Relaxed crystal structures

Ce3Rh2Ga2 (Pbcm), relaxed in r2SCAN:
{"group": "Pbcm", "cell": {"a": 5.615, "b": 8.181, "c": 13.619}, "sites": [["Ce", "4d", 0.1261, 0.2285, 0.25], ["Ce", "8e", 0.3461, 0.5961, 0.0967], ["Rh", "8e", 0.1467, 0.5284, 0.5896], ["Ga", "4c", 0.1327, 0.25, 0], ["Ga", "4d", 0.3684, 0.8827, 0.25]]}
